Relaxed crystal structures

Ag2SnF6 (P-31m), relaxed in r2SCAN+rVV10:
{"group": "P-31m", "cell": {"a": 5.458, "c": 5.228}, "sites": [["Sn", "1a", 0, 0, 0], ["Ag", "2d", "1/3", "2/3", 0.5], ["F", "6k", 0.2952, 0, 0.2192]]}

CaSnF6 (P-31c), relaxed in r2SCAN+rVV10:
{"group": "P-31c", "cell": {"a": 5.172, "c": 10.178}, "sites": [["Ca", "2b", 0, 0, 0], ["Sn", "2d", "2/3", "1/3", 0.25], ["F", "12i", 0.3567, 0.0288, 0.1354]]}

YSnF7 (P21), relaxed in r2SCAN+rVV10:
{"group": "P2_1", "cell": {"a": 5.903, "b": 5.57, "c": 8.09, "beta": 101.85}, "sites": [["Y", "2a", 0.3398, 0.25, 0.3124], ["Sn", "2a", 0.1916, 0.26, 0.7745], ["F", "2a", 0.3661, 0.5651, 0.7821], ["F", "2a", 0.9173, 0.4594, 0.7761], ["F", "2a", -0.0163, 0.9796, 0.7673], ["F", "2a", 0.4738, 0.0666, 0.7888], ["F", "2a", 0.1233, 0.256, 0.5259], ["F", "2a", 0.2491, 0.2517, 0.0214], ["F", "2a", 0.5446, 0.4379, 0.525]]}

Li2SnF6 (P-31m), relaxed in r2SCAN+rVV10:
{"group": "P-31m", "cell": {"a": 5.284, "c": 4.423}, "sites": [["Sn", "1a", 0, 0, 0], ["Li", "2c", "1/3", "2/3", 0], ["F", "6k", 0.324, 0, 0.2242]]}

MgSnF6 (P-31c), relaxed in r2SCAN+rVV10:
{"group": "P-31c", "cell": {"a": 4.934, "c": 9.338}, "sites": [["Sn", "2b", 0, 0, 0], ["Mg", "2d", "2/3", "1/3", 0.25], ["F", "12i", 0.3353, 0.0242, 0.1238]]}

CaSnF6 (P42/mcm), relaxed in r2SCAN+rVV10:
{"group": "P4_2/mcm", "cell": {"a": 4.974, "c": 8.479}, "sites": [["Sn", "2a", 0, 0, 0], ["Ca", "2d", 0.5, 0.5, 0.25], ["F", "4i", 0.2839, 0.2839, 0], ["F", "8o", 0.2066, 0.2066, 0.3439]]}
